Relaxed structures: P63/mmc Ti(0001) on Fm-3m KI(100)

10 cells of Ti(0001) on 3 of KI(100), with [1-100] along [011]; the film is strained by +1.6% and −2.3% in the plane and +0.2% along its normal. The learned potential PET-MAD placed the film on the substrate, for up to three pairs of terminations. DFT then relaxed up to 6 Å on each side of the interface, with the rest of the substrate held and the rest of the film rigid, and the same atoms of each slab alone.

The interface (I18K18Ti50), relaxed in r2SCAN+rVV10:
86
Lattice="4.9589 0 0 0 14.8766 0 0 0 43.2" pbc="T T F"
I 0.001 0.001 6.629
I 0.001 4.96 6.629
I 0.001 9.918 6.629
K 2.482 2.482 6.663
K 2.482 7.44 6.663
K 2.482 12.399 6.663
K 0.012 0.009 10.135
K 0.012 4.968 10.135
K 0.012 9.927 10.135
I 2.476 2.48 10.151
I 2.476 7.439 10.151
I 2.476 12.398 10.151
I 0 0 13.649
K 2.479 2.479 13.649
I 0 4.959 13.649
K 2.479 7.438 13.649
I 0 9.918 13.649
K 2.479 12.397 13.649
K 0 0 17.155
I 2.479 2.479 17.155
K 0 4.959 17.155
I 2.479 7.438 17.155
K 0 9.918 17.155
I 2.479 12.397 17.155
K 2.499 2.504 20.641
I 0.02 4.977 20.624
K 2.499 7.45 20.642
I 0.018 9.984 20.692
K 2.496 12.415 20.683
I 0.018 14.846 20.692
I 2.524 2.496 24.063
I 2.525 7.498 24.066
K 0.033 0.139 24.215
K 0.059 4.995 24.171
K 0.034 9.857 24.218
I 2.453 12.44 24.994
Ti 2.536 2.089 27.022
Ti 2.536 7.922 27.025
Ti 0.089 12.444 27.325
Ti 2.578 10.764 27.468
Ti 2.578 14.123 27.468
Ti 0.052 0.644 27.611
Ti 0.158 3.517 27.57
Ti 2.513 5.003 27.607
Ti 0.16 6.494 27.567
Ti 0.051 9.365 27.612
Ti 3.339 12.444 29.523
Ti 3.337 3.421 29.628
Ti 3.338 6.59 29.627
Ti 0.804 11.015 29.631
Ti 0.804 13.873 29.631
Ti 3.295 0.622 29.688
Ti 0.957 2.058 29.691
Ti 0.956 7.952 29.692
Ti 3.293 9.39 29.69
Ti 0.771 5.007 29.764
Ti 0.11 0.543 32.004
Ti 2.59 2.03 32.004
Ti 0.11 3.518 32.004
Ti 2.59 5.006 32.004
Ti 0.11 6.493 32.004
Ti 2.59 7.981 32.004
Ti 0.11 9.469 32.004
Ti 2.59 10.956 32.004
Ti 0.11 12.444 32.004
Ti 2.59 13.932 32.004
Ti 3.337 0.538 34.369
Ti 0.858 2.026 34.369
Ti 3.337 3.513 34.369
Ti 0.858 5.001 34.369
Ti 3.337 6.489 34.369
Ti 0.858 7.976 34.369
Ti 3.337 9.464 34.369
Ti 0.858 10.952 34.369
Ti 3.337 12.439 34.369
Ti 0.858 13.927 34.369
Ti 0.084 0.537 36.543
Ti 2.563 2.025 36.543
Ti 0.084 3.513 36.543
Ti 2.563 5 36.543
Ti 0.084 6.488 36.543
Ti 2.563 7.976 36.543
Ti 0.084 9.463 36.543
Ti 2.563 10.951 36.543
Ti 0.084 12.439 36.543
Ti 2.563 13.926 36.543

The strained slab of P63/mmc Ti(0001) alone (Ti50), relaxed in r2SCAN+rVV10:
50
Lattice="4.9589 0 0 0 14.8766 0 0 0 22.4" pbc="T T F"
Ti 0.077 0.555 6.678
Ti 2.558 2.042 6.675
Ti 0.079 3.531 6.674
Ti 2.558 5.017 6.682
Ti 0.081 6.504 6.678
Ti 2.559 7.995 6.674
Ti 0.078 9.481 6.678
Ti 2.558 10.967 6.677
Ti 0.077 12.456 6.675
Ti 2.558 13.943 6.679
Ti 3.311 0.555 8.834
Ti 0.834 2.044 8.832
Ti 3.314 3.527 8.834
Ti 0.83 5.016 8.835
Ti 3.312 6.509 8.832
Ti 0.835 7.992 8.833
Ti 3.311 9.48 8.835
Ti 0.833 10.97 8.833
Ti 3.312 12.454 8.834
Ti 0.832 13.943 8.834
Ti 0.101 0.555 11.2
Ti 2.58 2.043 11.2
Ti 0.101 3.53 11.2
Ti 2.58 5.018 11.2
Ti 0.101 6.506 11.2
Ti 2.58 7.993 11.2
Ti 0.101 9.481 11.2
Ti 2.58 10.968 11.2
Ti 0.101 12.456 11.2
Ti 2.58 13.944 11.2
Ti 3.328 0.55 13.565
Ti 0.849 2.038 13.565
Ti 3.328 3.526 13.565
Ti 0.849 5.013 13.565
Ti 3.328 6.501 13.565
Ti 0.849 7.989 13.565
Ti 3.328 9.476 13.565
Ti 0.849 10.964 13.565
Ti 3.328 12.452 13.565
Ti 0.849 13.939 13.565
Ti 0.074 0.55 15.739
Ti 2.554 2.037 15.739
Ti 0.074 3.525 15.739
Ti 2.554 5.013 15.739
Ti 0.074 6.5 15.739
Ti 2.554 7.988 15.739
Ti 0.074 9.476 15.739
Ti 2.554 10.963 15.739
Ti 0.074 12.451 15.739
Ti 2.554 13.938 15.739
